Relaxed point defects in B4C (Cm)

Each is one defect in a periodic cell, named by the atoms that it adds and removes. Nearby atoms may have rearranged, and its site needn't be the most stable one. Unless it was free, the lattice is the bulk crystal's, which may come from another functional.

One interstitial Cd atom (B96C24Cd, charge +2), loosely relaxed in r2SCAN:
121
Lattice="-4.8624 0 8.8413 -8.7532 -5.5942 -0.0008 8.7532 -5.5942 0.0008" pbc="T T T"
Cd -0.761 -2.801 0.421
B 0.877 -9.736 0.519
B -3.488 -6.952 0.528
B 0.878 -7.047 0.519
B 5.197 -6.947 0.525
B -3.551 -4.239 0.524
B 1.031 -4.224 0.478
B 5.268 -4.235 0.528
B 1.034 -1.372 0.477
B -1.985 -9.289 1.349
B -1.984 -7.498 1.346
B -0.558 -10.245 1.428
B -4.926 -7.483 1.427
B 3.75 -7.487 1.441
B -6.323 -6.476 1.367
B -0.558 -6.538 1.431
B 2.369 -6.511 1.354
B -6.383 -4.681 1.35
B 2.43 -4.716 1.365
B -5.003 -3.699 1.442
B 3.827 -3.703 1.43
B -0.568 -4.792 1.493
B -2.144 -3.884 1.549
B -2.146 -1.718 1.541
B -0.568 -0.802 1.492
B 0.951 -9.754 2.271
B -7.776 -7.003 2.272
B -3.423 -6.974 2.273
B 0.951 -7.028 2.271
B 5.206 -6.948 2.325
B -3.548 -4.239 2.324
B 0.976 -4.185 2.274
B 5.33 -4.215 2.273
B -2.548 -8.391 2.793
B -6.922 -5.583 2.793
B 1.83 -5.604 2.795
B -2.628 -2.796 2.847
B -4.344 -8.392 2.901
B -8.707 -5.573 2.919
B 0.046 -5.615 2.921
B -4.425 -2.796 2.915
C 1.064 -8.392 3.092
C -3.323 -5.619 3.121
C 5.428 -5.57 3.123
C 1.065 -2.797 3.088
B -0.278 -8.392 3.577
B -4.658 -5.63 3.605
B 4.093 -5.556 3.606
B -0.265 -2.796 3.627
C -1.612 -8.39 4.086
C -6 -5.595 4.084
C 2.752 -5.591 4.086
C -1.621 -2.796 4.087
C -5.073 -8.39 4.389
B 1.932 -8.392 4.402
B -11.178 -5.595 4.415
C -9.448 -5.584 4.387
B -2.425 -5.596 4.416
C -0.694 -5.602 4.389
C -5.117 -2.795 4.374
B 1.95 -2.798 4.415
B -1.562 -9.749 4.939
B -5.942 -6.956 4.944
B -1.56 -7.034 4.939
B 2.803 -6.948 4.926
B -5.947 -4.239 4.924
B -1.549 -4.166 4.936
B 2.813 -4.232 4.946
B -1.546 -1.428 4.937
B -8.791 -6.487 5.747
B -0.038 -4.703 5.746
B -4.429 -3.709 5.71
B -4.429 -1.887 5.708
B -3.001 -10.286 5.85
B -4.425 -9.295 5.763
B -7.38 -7.482 5.847
B -4.426 -7.489 5.761
B 1.363 -7.471 5.816
B -0.052 -6.496 5.754
B -8.806 -4.694 5.751
B -2.996 -4.679 5.842
B -7.39 -3.715 5.816
B -2.995 -0.914 5.845
B -3.001 -6.497 5.852
B 1.374 -3.704 5.851
B -1.485 -9.766 6.681
B -5.867 -6.968 6.69
B -1.483 -7.016 6.681
B 2.89 -6.961 6.664
B -5.862 -4.226 6.662
B -1.461 -4.176 6.678
B 2.888 -4.219 6.691
B -1.459 -1.416 6.677
B -4.917 -2.797 7.093
B -4.995 -8.39 7.208
B -9.359 -5.587 7.204
B -0.605 -5.598 7.205
B -6.878 -2.796 7.229
B -6.782 -8.391 7.327
B -11.147 -5.585 7.317
B -2.394 -5.603 7.318
C -1.402 -8.391 7.494
C -5.735 -5.584 7.518
C 3.019 -5.604 7.518
C -1.175 -2.795 7.464
B -2.523 -2.803 7.794
B -2.746 -8.39 7.951
B -7.088 -5.617 7.982
B 1.667 -5.57 7.982
C -3.815 -2.795 8.377
C -4.057 -8.391 8.503
C -8.423 -5.593 8.502
C 0.331 -5.592 8.502
C -7.738 -2.793 8.706
B -4.851 -11.16 8.832
B -9.192 -8.391 8.84
C -7.478 -8.391 8.827
B -0.591 -8.392 8.838
C -11.859 -5.557 8.806
B -4.852 -5.624 8.832
C -3.106 -5.629 8.807

One interstitial Cd atom (B96C24Cd), loosely relaxed in r2SCAN:
121
Lattice="-4.8624 0 8.8413 -8.7532 -5.5942 -0.0008 8.7532 -5.5942 0.0008" pbc="T T T"
B -0.017 -11.178 0.012
B -4.362 -8.363 0.024
B 0.909 -7.031 0.431
B 0.843 -9.738 0.548
B 5.261 -6.956 0.515
B -3.491 -6.937 0.547
B -3.504 -4.233 0.53
B 5.251 -4.22 0.524
B 0.863 -4.14 0.48
B 0.851 -1.429 0.531
B 2.416 -6.498 1.241
B -1.98 -7.5 1.348
B -0.537 -6.531 1.28
B 2.391 -4.668 1.269
B -1.999 -3.698 1.341
B -1.99 -1.902 1.339
B -0.591 -10.274 1.447
B -1.999 -9.289 1.355
B -4.948 -7.457 1.448
B 3.824 -7.475 1.401
B -6.389 -6.477 1.357
B -6.407 -4.664 1.368
B -0.573 -4.686 1.357
B -4.956 -3.697 1.434
B 3.806 -3.683 1.424
B -0.584 -0.9 1.442
B 1.022 -7.052 2.139
B 0.948 -4.167 2.215
B 0.876 -9.713 2.32
B -3.425 -6.956 2.293
B 5.325 -6.967 2.258
B -3.434 -4.217 2.278
B 5.319 -4.211 2.267
B 0.923 -1.413 2.286
B 1.898 -5.613 2.632
B 0.003 -5.687 2.653
B -2.572 -8.406 2.827
B -6.96 -5.568 2.797
B -2.573 -2.785 2.796
B -4.36 -8.374 2.898
B -8.75 -5.577 2.924
B -4.366 -2.787 2.888
C 0.911 -8.31 3.103
C -3.303 -5.58 3.112
C 5.528 -5.595 3.076
C 1.034 -2.811 3.114
B 4.194 -5.593 3.498
B -0.501 -7.876 3.636
B -4.642 -5.575 3.585
B -0.321 -2.798 3.616
C -0.821 -6.342 3.883
C 2.874 -5.601 4.021
C -5.991 -5.572 4.069
C -1.663 -2.742 4.094
C -1.738 -8.532 4.161
C -5.076 -8.353 4.389
B 1.856 -8.38 4.386
B -6.808 -8.339 4.428
C -9.457 -5.593 4.421
B -2.284 -5.607 4.358
C -5.107 -2.793 4.368
B -2.437 -0.02 4.446
Cd 0.879 -5.302 4.671
B 2.85 -6.992 4.924
B -5.933 -6.914 4.939
B -5.962 -4.212 4.913
B 2.909 -4.166 4.94
B -1.582 -9.812 4.956
B -1.687 -7.205 4.995
B -1.567 -4.036 5.048
B -1.564 -1.419 4.964
B -4.447 -3.698 5.72
B -4.401 -9.268 5.782
B -4.426 -7.454 5.761
B -8.812 -6.478 5.783
B -3.021 -6.469 5.849
B -8.818 -4.693 5.773
B -3 -4.651 5.804
B -7.392 -3.719 5.843
B -4.426 -1.903 5.764
B -3.009 -10.298 5.876
B 1.37 -7.542 5.901
B -7.364 -7.415 5.863
B -0.142 -6.714 5.91
B -3.012 -0.911 5.878
B 1.38 -3.548 5.996
B -0.207 -4.283 6.061
B -5.843 -9.776 6.713
B -1.497 -9.772 6.706
B -10.249 -6.995 6.716
B -1.559 -7.016 6.737
B 2.893 -6.965 6.689
B -5.846 -6.932 6.687
B -5.865 -4.209 6.659
B -1.648 -4.099 6.799
B -4.964 -8.36 7.206
B -9.371 -5.584 7.23
B -0.638 -5.538 7.217
B -4.988 -2.796 7.193
B -11.176 -5.588 7.348
B -2.437 -5.57 7.318
B -6.768 -2.813 7.328
B -6.734 -8.328 7.376
C -1.356 -8.406 7.546
C -5.735 -5.564 7.478
C 3.003 -5.578 7.516
C -1.372 -2.711 7.603
B -2.691 -8.433 8.002
B -7.074 -5.571 7.979
B 1.665 -5.584 8.021
B -2.711 -2.784 8.029
C -4.033 -8.409 8.477
C -8.404 -5.588 8.51
C 0.323 -5.589 8.509
C -4.064 -2.778 8.487
C -7.499 -8.37 8.836
C -11.904 -5.584 8.834
B -4.849 -5.583 8.766
C -3.14 -5.579 8.754
B -9.225 -2.801 8.837
C -7.498 -2.799 8.814

One interstitial Cd atom (B96C24Cd, charge -2), loosely relaxed in r2SCAN:
121
Lattice="-4.8624 0 8.8413 -8.7532 -5.5942 -0.0008 8.7532 -5.5942 0.0008" pbc="T T T"
C -7.026 -5.609 0.001
B -0.01 -0.005 0.023
B 0.954 -7.059 0.435
B 0.878 -9.772 0.539
B -3.49 -6.95 0.51
B 5.252 -6.917 0.475
B -3.527 -4.199 0.485
B 5.272 -4.225 0.491
B 0.938 -4.141 0.507
B 0.868 -1.446 0.564
B 2.464 -6.485 1.236
B -0.498 -4.632 1.225
B -1.979 -9.297 1.34
B -1.962 -7.506 1.333
B -0.453 -6.553 1.344
B 2.438 -4.681 1.306
B -2.008 -3.622 1.25
B -2 -1.857 1.327
B -0.563 -10.283 1.443
B -4.952 -7.503 1.415
B 3.83 -7.452 1.363
B -6.383 -6.528 1.394
B -6.383 -4.717 1.359
B -4.993 -3.657 1.38
B 3.837 -3.701 1.399
B -0.576 -0.904 1.45
B 1.129 -7.146 2.137
B -3.47 -6.994 2.233
B 5.307 -6.933 2.236
B -3.547 -4.158 2.207
B -7.812 -4.195 2.3
B 0.999 -4.212 2.287
B 5.331 -4.207 2.25
B 0.89 -1.479 2.343
B 1.988 -5.623 2.709
B -2.532 -8.396 2.793
B -6.926 -5.62 2.826
B -2.581 -2.724 2.773
B -4.351 -8.393 2.883
B 0.386 -5.892 2.943
B -8.738 -5.599 2.917
C -3.564 -5.593 2.918
B -4.388 -2.76 2.871
Cd -1.502 -5.109 3.046
C 1.055 -8.436 3.065
C 5.464 -5.576 3.079
C 0.962 -2.874 3.189
B 4.151 -5.573 3.607
B -0.245 -7.978 3.734
B -4.588 -5.523 3.899
B -0.309 -3.155 4.018
C -1.658 -8.446 4.105
C -6.028 -5.572 4.148
C 2.815 -5.591 4.093
C -1.72 -2.692 4.113
C -0.222 -6.522 4.217
B -2.448 -11.17 4.431
B -6.808 -8.387 4.425
C -5.081 -8.38 4.393
B 1.916 -8.379 4.405
C -9.463 -5.57 4.406
C -5.1 -2.777 4.399
B -2.928 -5.553 4.552
B -1.689 -7.014 4.85
B -1.597 -9.747 4.933
B 2.797 -4.223 4.95
B -1.578 -1.378 4.949
B 2.82 -6.958 4.952
B -5.952 -6.935 4.967
B -5.989 -4.212 4.977
B -1.718 -4.014 5.028
B -4.451 -9.294 5.765
B -4.443 -7.512 5.796
B -8.815 -6.467 5.767
B 0.054 -6.375 5.753
B -8.829 -4.663 5.761
B -0.121 -4.498 5.756
B -4.483 -3.659 5.825
B -4.431 -1.887 5.784
B -3.023 -10.272 5.864
B -7.375 -7.454 5.871
B 1.398 -7.434 5.934
B -3.033 -6.525 5.913
B -3.115 -4.614 5.94
B -7.414 -3.654 5.871
B 1.358 -3.642 5.896
B -3.013 -0.887 5.878
B -1.47 -6.971 6.625
B -1.503 -9.74 6.687
B -10.248 -6.977 6.701
B -5.865 -6.968 6.701
B 2.912 -6.954 6.71
B -5.896 -4.192 6.715
B 2.874 -4.221 6.701
B -1.524 -4.096 6.722
B -0.626 -5.527 7.142
B -5.001 -8.405 7.22
B -9.379 -5.564 7.209
B -5 -2.776 7.241
B -6.775 -8.377 7.341
B -11.175 -5.577 7.346
B -2.421 -5.546 7.299
B -6.773 -2.773 7.338
C -1.328 -8.341 7.476
C -5.724 -5.592 7.509
C 3.032 -5.587 7.531
C -1.352 -2.726 7.551
B -2.677 -8.396 7.902
B 1.643 -5.62 7.858
B -7.07 -5.581 7.977
B -2.691 -2.771 7.988
C 0.332 -5.563 8.446
C -3.999 -8.439 8.458
C -8.41 -5.574 8.488
C -4.025 -2.778 8.504
B -9.221 -8.377 8.832
C -7.495 -8.386 8.81
B -0.489 -8.356 8.793
B -4.802 -5.611 8.782
C -3.074 -5.583 8.769
C -7.518 -2.749 8.788

One interstitial Cd atom (B96C24Cd, charge -4), loosely relaxed in r2SCAN:
121
Lattice="-4.8624 0 8.8413 -8.7532 -5.5942 -0.0008 8.7532 -5.5942 0.0008" pbc="T T T"
B 0.002 -11.148 0.008
B 5.715 -4.226 0.426
B 0.856 -9.688 0.518
B -3.579 -6.994 0.537
B 0.6 -7.046 0.484
B 5.32 -6.989 0.527
B -3.518 -4.216 0.536
B 0.79 -4.222 0.486
B 0.867 -1.386 0.526
B 4.207 -4.688 0.741
B 2.224 -6.723 0.819
B -2.012 -7.487 1.334
B -6.39 -4.598 1.347
B -2.015 -3.675 1.315
B -6.391 -6.362 1.356
B -0.69 -6.433 1.433
B -0.661 -4.646 1.383
B -1.938 -1.888 1.354
B -0.501 -10.244 1.497
B -1.86 -9.297 1.485
B 3.911 -7.408 1.495
B -4.927 -3.655 1.454
B -0.542 -0.868 1.453
B -4.91 -7.149 1.659
B 3.241 -5.761 1.682
Cd 2.713 -3.46 1.735
B 0.934 -6.966 2.188
B -3.345 -9.847 2.269
B 0.96 -9.713 2.29
B -7.816 -6.931 2.292
B -3.379 -6.904 2.32
B -3.424 -4.198 2.281
B 0.716 -4.149 2.325
B -3.296 -1.361 2.306
B -2.531 -8.38 2.801
B -6.952 -5.524 2.82
B 1.808 -5.531 2.843
B -2.509 -2.793 2.79
B 0.014 -5.6 2.915
B -8.722 -5.545 2.938
B -4.302 -2.76 2.919
B -4.26 -8.371 3.001
C 1.089 -8.324 3.077
B -4.661 -5.853 3.141
C 5.443 -5.6 3.124
C -3.221 -5.544 3.099
C 1.077 -2.665 3.147
B 3.898 -5.665 3.188
B -0.274 -3.007 3.411
B -0.252 -8.34 3.542
C -5.899 -5.594 4.003
C -1.575 -8.379 4.1
C -1.562 -2.805 4.077
C 2.731 -5.563 4.169
B 1.953 -8.35 4.41
C -9.475 -5.566 4.414
B -2.443 -5.575 4.419
C -0.706 -5.603 4.419
B 6.271 -5.578 4.435
C -5.065 -2.755 4.396
B -6.819 -8.364 4.459
C -5.047 -8.384 4.453
B -5.927 -6.925 4.92
B -5.892 -4.232 4.88
B -1.569 -4.152 4.944
B -1.55 -1.428 4.929
B -1.577 -9.733 4.972
B -1.57 -7.019 4.961
B 2.797 -6.899 4.978
B 2.802 -4.234 4.989
B -4.438 -3.67 5.746
B -4.453 -9.283 5.81
B -4.444 -7.482 5.785
B -7.392 -7.445 5.832
B -8.816 -6.462 5.766
B -3.033 -6.495 5.822
B -0.073 -6.493 5.798
B -8.826 -4.661 5.785
B -3.031 -4.67 5.807
B -0.072 -4.691 5.785
B -7.377 -3.687 5.813
B -4.446 -1.864 5.772
B -3.025 -10.258 5.873
B 1.364 -7.471 5.863
B 1.348 -3.673 5.866
B -3.011 -0.89 5.858
B -5.883 -4.196 6.645
B -1.533 -9.708 6.739
B -1.543 -7.022 6.72
B -5.887 -6.941 6.663
B 2.862 -6.93 6.726
B -1.542 -4.174 6.682
B 2.834 -4.194 6.735
B -1.495 -1.397 6.684
B -5.01 -8.378 7.218
B -9.391 -5.564 7.221
B -0.682 -5.593 7.201
B -5.007 -2.771 7.195
B -6.811 -8.315 7.299
B -11.173 -5.558 7.324
B -2.543 -5.583 7.269
B -6.789 -2.787 7.298
C -5.869 -5.56 7.45
C -1.389 -2.778 7.497
C -1.449 -8.367 7.591
C 2.929 -5.58 7.584
B -2.748 -2.805 7.945
B -7.17 -5.582 7.999
B 1.672 -5.368 8.336
C -4.144 -8.373 8.5
B -2.66 -7.99 8.467
C -8.482 -5.593 8.545
C 0.217 -5.634 8.506
C -4.069 -2.766 8.502
C -3.381 -5.573 8.668
B -0.463 -8.382 8.821
C -7.567 -8.273 8.754
B -5.019 -5.581 8.78
C -11.884 -5.543 8.818
B -0.517 -2.971 8.808
C -7.502 -2.806 8.789

One interstitial Cd atom (B96C24Cd, charge -3, atomic moments summing to 0.6 μB), loosely relaxed in r2SCAN:
121
Lattice="-4.8624 0 8.8413 -8.7532 -5.5942 -0.0008 8.7532 -5.5942 0.0008" pbc="T T T"
C -7.029 -5.611 0.005
B -0.012 -0.01 0.026
B 0.962 -7.064 0.431
B 0.879 -9.775 0.54
B -3.491 -6.949 0.51
B 5.256 -6.918 0.471
B -3.514 -4.196 0.485
B 5.275 -4.225 0.488
B 0.943 -4.147 0.507
B 0.865 -1.453 0.57
B 2.468 -6.489 1.228
B -0.478 -4.658 1.245
B -1.977 -9.295 1.337
B -1.959 -7.504 1.332
B -0.45 -6.552 1.34
B 2.447 -4.685 1.295
B -2 -3.629 1.264
B -2 -1.863 1.335
B -0.565 -10.285 1.443
B -4.953 -7.507 1.416
B 3.832 -7.452 1.355
B -6.389 -6.536 1.401
B -6.385 -4.722 1.363
B -4.991 -3.659 1.377
B 3.84 -3.704 1.396
B -0.579 -0.909 1.453
B 1.132 -7.143 2.133
B -3.469 -6.989 2.228
B 5.301 -6.933 2.234
B -3.546 -4.158 2.205
B 5.334 -4.205 2.247
B -7.816 -4.197 2.302
B 1.025 -4.21 2.27
B 0.875 -1.499 2.359
B 1.982 -5.628 2.702
B -2.531 -8.394 2.79
B -6.935 -5.627 2.829
B -2.587 -2.716 2.794
B -4.35 -8.391 2.884
B 0.365 -5.87 2.902
B -8.743 -5.604 2.921
C -3.573 -5.59 2.906
B -4.389 -2.76 2.867
C 1.055 -8.433 3.065
C 5.46 -5.572 3.08
Cd -1.524 -5.074 3.098
C 0.945 -2.906 3.194
B 4.144 -5.571 3.602
B -0.244 -7.965 3.732
B -4.585 -5.564 3.922
C -1.656 -8.441 4.102
C -6.038 -5.578 4.144
C 2.809 -5.591 4.091
B -0.346 -3.277 4.055
C -1.741 -2.652 4.132
C -0.23 -6.508 4.204
B -2.457 -11.155 4.44
C -5.081 -8.377 4.394
B 1.919 -8.381 4.404
C -9.467 -5.564 4.411
C -5.097 -2.778 4.396
B 1.928 -2.797 4.424
B -3.005 -5.595 4.556
B -1.69 -7.012 4.847
B -1.597 -9.738 4.935
B -1.591 -1.361 4.95
B 2.821 -6.959 4.95
B -5.961 -6.94 4.964
B -5.985 -4.218 4.971
B 2.794 -4.218 4.952
B -1.698 -3.954 5.04
B 0.055 -6.377 5.74
B -4.45 -9.289 5.772
B -4.438 -7.514 5.803
B -8.819 -6.464 5.767
B -8.829 -4.66 5.762
B -0.11 -4.452 5.756
B -4.471 -3.658 5.817
B -4.429 -1.883 5.783
B -3.023 -10.257 5.874
B -7.378 -7.454 5.869
B 1.4 -7.434 5.931
B -3.03 -6.539 5.924
B -3.086 -4.6 5.919
B -7.409 -3.655 5.868
B 1.367 -3.641 5.909
B -3.016 -0.871 5.883
B -1.46 -6.967 6.62
B -1.502 -9.733 6.689
B -10.25 -6.97 6.7
B -5.865 -6.966 6.699
B 2.915 -6.955 6.707
B -5.889 -4.193 6.709
B 2.884 -4.219 6.705
B -1.53 -4.095 6.729
B -0.612 -5.517 7.125
B -5 -8.407 7.223
B -9.378 -5.56 7.209
B -4.998 -2.778 7.236
B -6.771 -8.379 7.342
B -2.404 -5.551 7.294
B -6.771 -2.773 7.335
B -11.175 -5.574 7.351
C -1.321 -8.335 7.475
C -5.72 -5.589 7.51
C 3.037 -5.59 7.53
C -1.355 -2.719 7.557
B 1.643 -5.615 7.838
B -2.678 -8.392 7.875
B -7.064 -5.581 7.98
B -2.694 -2.779 7.99
C 0.338 -5.562 8.44
C -3.992 -8.445 8.457
C -8.407 -5.573 8.487
C -4.029 -2.782 8.503
B -9.22 -8.375 8.833
C -7.493 -8.387 8.81
B -0.486 -8.355 8.792
B -4.787 -5.61 8.777
C -3.06 -5.598 8.759
C -7.513 -2.749 8.788

One interstitial Cd atom (B96C24Cd, charge -1, atomic moments summing to 0.6 μB), loosely relaxed in r2SCAN:
121
Lattice="-4.8624 0 8.8413 -8.7532 -5.5942 -0.0008 8.7532 -5.5942 0.0008" pbc="T T T"
B -0.021 -11.174 0.017
B -4.365 -8.363 0.021
B -4.359 -2.796 0
B 0.916 -7.023 0.418
B 0.843 -9.732 0.546
B 5.268 -6.951 0.528
B -3.494 -6.937 0.545
B -3.501 -4.228 0.531
B 5.258 -4.204 0.546
B 0.871 -4.13 0.467
B 0.853 -1.423 0.535
B -0.532 -6.52 1.243
B 2.421 -6.488 1.24
B -1.98 -7.486 1.341
B -0.566 -4.672 1.316
B 2.398 -4.659 1.263
B -1.996 -3.693 1.339
B -1.988 -1.898 1.35
B -0.593 -10.267 1.45
B -1.996 -9.271 1.372
B -4.95 -7.453 1.444
B 3.826 -7.47 1.401
B -6.393 -6.473 1.365
B -6.409 -4.658 1.372
B -4.955 -3.691 1.433
B 3.806 -3.674 1.424
B -0.584 -0.896 1.447
B 1.031 -7.036 2.125
B 0.944 -4.16 2.205
B -3.434 -9.789 2.282
B 0.873 -9.701 2.321
B 5.325 -6.966 2.267
B -3.439 -6.947 2.291
B -3.438 -4.212 2.275
B 0.916 -1.415 2.294
B -0.007 -5.657 2.602
B 1.896 -5.594 2.625
B -6.967 -5.562 2.801
B -2.569 -2.786 2.801
B -4.365 -8.369 2.901
B -2.573 -8.388 2.853
B -8.753 -5.573 2.924
B -4.367 -2.786 2.888
C 0.907 -8.292 3.099
C -3.341 -5.568 3.103
C 5.515 -5.589 3.086
C 1.018 -2.814 3.116
B 4.178 -5.586 3.506
B -0.527 -7.843 3.603
B -4.665 -5.579 3.605
C -0.936 -6.346 3.665
B -0.326 -2.866 3.668
C 2.856 -5.589 4.03
C -6.012 -5.575 4.082
C -1.673 -2.738 4.106
C -1.727 -8.516 4.186
B -2.274 -5.603 4.321
B -6.818 -8.358 4.427
C -5.079 -8.359 4.39
B 1.846 -8.368 4.394
C -9.455 -5.592 4.423
C -5.104 -2.791 4.371
B -2.434 -0.013 4.448
Cd 0.805 -5.481 4.645
B 2.852 -6.99 4.934
B -5.946 -6.926 4.942
B -5.965 -4.207 4.917
B 2.877 -4.175 4.942
B -1.574 -9.801 4.963
B -1.587 -7.163 5.015
B -1.561 -4.074 5.018
B -1.562 -1.417 4.965
B -4.417 -7.456 5.75
B -4.437 -3.702 5.727
B -4.408 -9.271 5.773
B -8.811 -6.485 5.786
B -3.003 -6.473 5.817
B -8.815 -4.695 5.778
B -2.995 -4.665 5.817
B -4.421 -1.903 5.767
B -3.008 -10.296 5.877
B -7.367 -7.434 5.868
B -7.388 -3.716 5.85
B -3.009 -0.909 5.878
B 1.382 -7.547 5.952
B -0.162 -4.366 6.037
B 1.376 -3.589 5.974
B -0.105 -6.738 6.092
B -5.846 -9.783 6.706
B -1.495 -9.776 6.71
B -10.248 -6.998 6.717
B 2.907 -6.97 6.7
B -5.846 -6.939 6.678
B -5.86 -4.211 6.658
B -1.568 -7.012 6.765
B -1.602 -4.101 6.766
B -4.969 -8.364 7.199
B -9.37 -5.587 7.232
B -4.977 -2.799 7.195
B -2.422 -5.554 7.318
B -0.632 -5.557 7.269
B -6.749 -2.821 7.344
B -6.742 -8.335 7.364
B -11.177 -5.589 7.351
C -5.732 -5.569 7.465
C 3 -5.582 7.52
C -1.355 -8.422 7.558
C -1.366 -2.721 7.59
B -2.694 -8.417 7.988
B -7.066 -5.577 7.982
B 1.66 -5.573 8.026
B -2.704 -2.782 8.012
C -4.034 -8.406 8.468
C -8.399 -5.585 8.51
C -4.051 -2.765 8.483
C 0.331 -5.571 8.553
B -4.83 -5.576 8.74
C -3.128 -5.56 8.744
C -7.503 -8.367 8.834
C -11.904 -5.58 8.838
C -7.493 -2.793 8.821

One interstitial Cd atom (B96C24Cd, charge +1, atomic moments summing to 0.7 μB), loosely relaxed in r2SCAN:
121
Lattice="-4.8624 0 8.8413 -8.7532 -5.5942 -0.0008 8.7532 -5.5942 0.0008" pbc="T T T"
B 0.004 -11.176 0.004
B -4.337 -8.392 0.001
B 0.005 -5.607 0.004
Cd -0.964 -2.799 0.284
B 0.872 -9.744 0.528
B 0.873 -7.038 0.528
B 5.29 -6.993 0.504
B -3.491 -6.95 0.53
B -3.452 -4.191 0.501
B 0.979 -4.209 0.513
B 5.266 -4.238 0.531
B 0.982 -1.386 0.512
B -1.984 -7.495 1.349
B 2.387 -6.513 1.348
B -6.365 -4.679 1.346
B -0.551 -10.251 1.443
B -1.983 -9.289 1.352
B -4.93 -7.484 1.431
B 3.783 -7.492 1.424
B -6.331 -6.477 1.361
B -0.551 -6.53 1.445
B 2.423 -4.714 1.359
B -4.969 -3.697 1.425
B 3.825 -3.704 1.434
B -0.54 -4.776 1.534
B -0.541 -0.816 1.533
B -2.031 -3.922 1.686
B -2.034 -1.676 1.681
B 0.964 -9.755 2.27
B -7.769 -7.003 2.284
B -3.424 -6.975 2.274
B 0.964 -7.027 2.27
B 5.254 -6.957 2.305
B -3.498 -4.23 2.304
B 0.984 -4.185 2.286
B 5.331 -4.213 2.275
B -2.548 -8.39 2.794
B -6.909 -5.582 2.792
B 1.844 -5.606 2.793
B -4.347 -8.392 2.906
B -8.686 -5.564 2.934
B 0.068 -5.625 2.935
B -4.391 -2.797 2.901
B -2.585 -2.798 2.887
C 1.076 -8.392 3.074
C -3.311 -5.622 3.114
C 5.44 -5.566 3.116
C 1.064 -2.797 3.098
B -0.265 -8.391 3.569
B -4.646 -5.621 3.582
B 4.106 -5.566 3.581
B -0.268 -2.797 3.631
C -1.602 -8.391 4.081
C -5.982 -5.603 4.077
C 2.771 -5.584 4.078
C -1.606 -2.796 4.145
C -5.076 -8.39 4.397
B 1.957 -8.392 4.364
B -11.176 -5.596 4.414
C -9.445 -5.585 4.396
B -2.424 -5.594 4.413
C -0.691 -5.599 4.396
C -5.096 -2.797 4.354
B 1.944 -2.797 4.424
B -1.563 -9.751 4.938
B -5.941 -6.955 4.948
B -1.56 -7.031 4.936
B 2.82 -6.948 4.904
B -5.93 -4.241 4.902
B 2.814 -4.233 4.948
B -1.546 -4.17 4.959
B -1.543 -1.425 4.959
B -0.054 -6.499 5.749
B -8.808 -4.691 5.745
B -4.42 -3.71 5.707
B -4.421 -1.887 5.707
B -3.004 -10.29 5.845
B -4.428 -9.296 5.77
B -4.428 -7.489 5.768
B 1.368 -7.463 5.752
B -8.792 -6.481 5.764
B -3.003 -6.493 5.846
B -2.995 -4.687 5.842
B -0.038 -4.711 5.762
B -7.384 -3.725 5.752
B -2.994 -0.907 5.844
B -7.382 -7.48 5.853
B 1.372 -3.707 5.856
B 2.883 -6.97 6.642
B -5.867 -4.218 6.641
B -1.497 -9.766 6.678
B -10.216 -7.003 6.691
B -5.87 -6.963 6.696
B -1.495 -7.016 6.676
B -1.465 -4.185 6.693
B 2.884 -4.225 6.696
B -6.976 -2.796 7.132
B -4.906 -2.798 7.081
B -5.009 -8.39 7.215
B -9.356 -5.576 7.215
B -0.602 -5.611 7.215
B -6.79 -8.391 7.327
B -11.152 -5.588 7.319
B -2.399 -5.601 7.32
C -1.488 -8.39 7.466
C -5.742 -5.572 7.52
C 3.011 -5.617 7.519
C -1.232 -2.797 7.482
B -2.815 -8.386 7.94
B -2.566 -2.795 7.89
B -7.089 -5.602 8.002
B 1.663 -5.584 7.999
C -7.89 -2.795 8.44
C -3.875 -2.796 8.436
C -4.1 -8.39 8.529
C -8.42 -5.594 8.513
C 0.332 -5.592 8.513
C -7.485 -8.39 8.826
B -0.627 -8.39 8.786
C -11.865 -5.568 8.813
C -3.111 -5.618 8.814
